Relaxed structures: Fd-3m Si(100) on F-43m AlAs(110)

6 cells of Si(100) on 4 of AlAs(110), with [011] along [1-10]; the film is strained by +4.3% and −1.6% in the plane and −1.1% along its normal. The learned potential PET-MAD placed the film on the substrate, for up to three pairs of terminations. DFT then relaxed up to 6 Å on each side of the interface, with the rest of the substrate held and the rest of the film rigid, and the same atoms of each slab alone.

The interface (Al36As36H12Si102), relaxed in r2SCAN+rVV10:
186
Lattice="8.0146 0 0 0 11.3344 0 0 0 56" pbc="T T F"
As 2 4.08 7.533
As 6.007 4.08 7.533
As 2 9.747 7.533
As 6.007 9.747 7.533
Al 4.004 5.238 8.212
Al 8.011 5.238 8.212
Al 4.004 10.906 8.212
Al 8.011 10.906 8.212
Al 2.004 2.849 9.655
Al 6.012 2.849 9.655
Al 2.004 8.516 9.655
Al 6.012 8.516 9.655
As -0.001 1.425 9.768
As 4.007 1.425 9.768
As -0.001 7.093 9.768
As 4.007 7.093 9.768
As 2.005 4.222 11.732
As 6.012 4.222 11.732
As 2.005 9.889 11.732
As 6.012 9.889 11.732
Al 0.002 5.653 11.771
Al 4.009 5.653 11.771
Al 0.002 11.32 11.771
Al 4.009 11.32 11.771
As 0 1.417 13.754
As 4.007 1.417 13.754
Al 2.004 2.834 13.754
Al 6.011 2.834 13.754
As 0 7.084 13.754
As 4.007 7.084 13.754
Al 2.004 8.501 13.754
Al 6.011 8.501 13.754
Al 0 0 15.758
Al 4.007 0 15.758
As 2.004 4.25 15.758
As 6.011 4.25 15.758
Al 0 5.667 15.758
Al 4.007 5.667 15.758
As 2.004 9.918 15.758
As 6.011 9.918 15.758
As 0 1.417 17.761
As 4.007 1.417 17.761
Al 2.004 2.834 17.761
Al 6.011 2.834 17.761
As 0 7.084 17.761
As 4.007 7.084 17.761
Al 2.004 8.501 17.761
Al 6.011 8.501 17.761
Al 4.045 5.563 19.696
Al 8.012 5.556 19.702
As 1.975 10.01 19.719
As 6.013 10.031 19.709
Al 3.992 0.073 19.793
Al 8.002 0.106 19.824
As 6.025 4.129 19.838
As 2.02 4.169 19.808
As 4.055 7.178 21.467
Al 1.975 8.4 21.53
As 7.966 7.056 21.575
Al 6.066 8.533 21.603
As 3.977 1.369 21.912
Al 1.979 2.858 21.919
As 7.993 1.385 21.987
Al 5.966 2.852 21.989
As 1.915 4.73 23.62
Al 3.986 6.247 23.671
As 2.14 9.389 23.708
Al 4.195 10.948 23.677
As 6.213 9.528 23.827
As 5.861 4.592 23.872
Al 7.928 6.193 23.858
Al 0.315 11.073 23.878
Si 1.003 7.975 25.437
Si 4.911 7.97 25.416
Si 4.021 0.442 25.892
Si 1.55 0.464 25.899
Si 2.22 4.217 25.885
Si 4.693 4.21 25.954
Si 1.523 6.2 26.979
Si 5.357 6.203 27.033
Si 0.917 9.815 27.043
Si 4.748 9.8 26.984
Si 5.024 2.229 27.097
Si 1.227 2.402 27.101
Si 7.137 2.329 28.293
Si 7.379 6.112 28.275
Si 6.9 9.877 28.268
Si 3.361 6.203 28.437
Si 2.905 9.775 28.427
Si 3.124 2.343 28.523
Si 7.119 0.427 29.701
Si 7.151 4.224 29.703
Si 7.135 7.999 29.694
Si 3.103 0.384 29.779
Si 3.155 4.275 29.796
Si 3.128 7.995 29.862
Si 1.125 0.439 31.07
Si 5.132 0.439 31.07
Si 1.125 4.217 31.07
Si 5.132 4.217 31.07
Si 1.125 7.995 31.07
Si 5.132 7.995 31.07
Si 1.125 2.328 32.454
Si 5.133 2.328 32.454
Si 1.125 6.106 32.454
Si 5.133 6.106 32.454
Si 1.125 9.885 32.454
Si 5.133 9.885 32.454
Si 3.128 2.328 33.755
Si 7.136 2.328 33.755
Si 3.128 6.106 33.755
Si 7.136 6.106 33.755
Si 3.128 9.885 33.755
Si 7.136 9.885 33.755
Si 3.129 0.439 35.139
Si 7.136 0.439 35.139
Si 3.129 4.217 35.139
Si 7.136 4.217 35.139
Si 3.129 7.995 35.139
Si 7.136 7.995 35.139
Si 1.125 0.439 36.439
Si 5.132 0.439 36.439
Si 1.125 4.217 36.439
Si 5.132 4.217 36.439
Si 1.125 7.995 36.439
Si 5.132 7.995 36.439
Si 1.125 2.328 37.824
Si 5.133 2.328 37.824
Si 1.125 6.106 37.824
Si 5.133 6.106 37.824
Si 1.125 9.885 37.824
Si 5.133 9.885 37.824
Si 3.128 2.328 39.124
Si 7.136 2.328 39.124
Si 3.128 6.106 39.124
Si 7.136 6.106 39.124
Si 3.128 9.885 39.124
Si 7.136 9.885 39.124
Si 3.129 0.439 40.509
Si 7.136 0.439 40.509
Si 3.129 4.217 40.509
Si 7.136 4.217 40.509
Si 3.129 7.995 40.509
Si 7.136 7.995 40.509
Si 1.125 0.439 41.809
Si 5.132 0.439 41.809
Si 1.125 4.217 41.809
Si 5.132 4.217 41.809
Si 1.125 7.995 41.809
Si 5.132 7.995 41.809
Si 1.129 2.327 43.189
Si 5.137 2.327 43.189
Si 1.129 6.106 43.189
Si 5.137 6.106 43.189
Si 1.129 9.884 43.189
Si 5.137 9.884 43.189
Si 3.134 2.308 44.489
Si 7.141 2.308 44.489
Si 3.134 6.086 44.489
Si 7.141 6.086 44.489
Si 3.134 9.864 44.489
Si 7.141 9.864 44.489
Si 3.131 0.418 45.872
Si 7.139 0.418 45.872
Si 3.131 4.196 45.872
Si 7.139 4.196 45.872
Si 3.131 7.975 45.872
Si 7.139 7.975 45.872
Si 1.127 0.735 47.105
Si 5.134 0.735 47.105
Si 1.127 4.513 47.105
Si 5.134 4.513 47.105
Si 1.127 8.291 47.105
Si 5.134 8.291 47.105
H 1.122 2.213 47.279
H 5.129 2.213 47.279
H 1.122 5.991 47.279
H 5.129 5.991 47.279
H 1.122 9.769 47.279
H 5.129 9.769 47.279
H 1.133 0.236 48.504
H 5.14 0.236 48.504
H 1.133 4.014 48.504
H 5.14 4.014 48.504
H 1.133 7.792 48.504
H 5.14 7.792 48.504

The strained slab of Fd-3m Si(100) alone (H12Si102), relaxed in r2SCAN+rVV10:
114
Lattice="8.0146 0 0 0 11.3344 0 0 0 36" pbc="T T F"
Si 5.86 0.434 6.494
Si 0.487 4.246 6.503
Si 0.487 7.957 6.502
Si 0.102 0.434 7.216
Si 6.274 4.186 7.236
Si 6.275 8.016 7.236
Si 5.25 2.224 7.937
Si 1.028 2.43 7.946
Si 0.978 6.101 7.929
Si 1.029 9.773 7.945
Si 5.251 9.979 7.937
Si 5.225 6.101 8.034
Si 3.136 2.333 9.177
Si 3.079 6.103 9.19
Si 3.136 9.871 9.176
Si 7.149 2.327 9.438
Si 7.15 9.876 9.438
Si 7.216 6.101 9.472
Si 3.124 0.434 10.615
Si 3.132 4.214 10.631
Si 3.133 7.99 10.631
Si 7.12 0.434 10.794
Si 7.141 4.207 10.811
Si 7.141 7.996 10.81
Si 1.124 0.434 12.03
Si 5.131 0.434 12.03
Si 1.124 4.213 12.03
Si 5.131 4.213 12.03
Si 1.124 7.991 12.03
Si 5.131 7.991 12.03
Si 1.125 2.324 13.415
Si 5.132 2.324 13.415
Si 1.125 6.102 13.415
Si 5.132 6.102 13.415
Si 1.125 9.88 13.415
Si 5.132 9.88 13.415
Si 3.128 2.323 14.715
Si 7.135 2.323 14.715
Si 3.128 6.101 14.715
Si 7.135 6.101 14.715
Si 3.128 9.88 14.715
Si 7.135 9.88 14.715
Si 3.128 0.434 16.1
Si 7.136 0.434 16.1
Si 3.128 4.213 16.1
Si 7.136 4.213 16.1
Si 3.128 7.991 16.1
Si 7.136 7.991 16.1
Si 1.124 0.434 17.4
Si 5.131 0.434 17.4
Si 1.124 4.213 17.4
Si 5.131 4.213 17.4
Si 1.124 7.991 17.4
Si 5.131 7.991 17.4
Si 1.125 2.324 18.785
Si 5.132 2.324 18.785
Si 1.125 6.102 18.785
Si 5.132 6.102 18.785
Si 1.125 9.88 18.785
Si 5.132 9.88 18.785
Si 3.128 2.323 20.085
Si 7.135 2.323 20.085
Si 3.128 6.101 20.085
Si 7.135 6.101 20.085
Si 3.128 9.88 20.085
Si 7.135 9.88 20.085
Si 3.128 0.434 21.47
Si 7.136 0.434 21.47
Si 3.128 4.213 21.47
Si 7.136 4.213 21.47
Si 3.128 7.991 21.47
Si 7.136 7.991 21.47
Si 1.124 0.434 22.77
Si 5.131 0.434 22.77
Si 1.124 4.213 22.77
Si 5.131 4.213 22.77
Si 1.124 7.991 22.77
Si 5.131 7.991 22.77
Si 1.129 2.322 24.149
Si 5.136 2.322 24.149
Si 1.129 6.101 24.149
Si 5.136 6.101 24.149
Si 1.129 9.879 24.149
Si 5.136 9.879 24.149
Si 3.134 2.303 25.449
Si 7.141 2.303 25.449
Si 3.134 6.082 25.449
Si 7.141 6.082 25.449
Si 3.134 9.86 25.449
Si 7.141 9.86 25.449
Si 3.131 0.413 26.833
Si 7.138 0.413 26.833
Si 3.131 4.192 26.833
Si 7.138 4.192 26.833
Si 3.131 7.97 26.833
Si 7.138 7.97 26.833
Si 1.127 0.73 28.065
Si 5.134 0.73 28.065
Si 1.127 4.508 28.065
Si 5.134 4.508 28.065
Si 1.127 8.286 28.065
Si 5.134 8.286 28.065
H 1.121 2.208 28.24
H 5.128 2.208 28.24
H 1.121 5.986 28.24
H 5.128 5.986 28.24
H 1.121 9.764 28.24
H 5.128 9.764 28.24
H 1.132 0.231 29.464
H 5.14 0.231 29.464
H 1.132 4.009 29.464
H 5.14 4.009 29.464
H 1.132 7.787 29.464
H 5.14 7.787 29.464
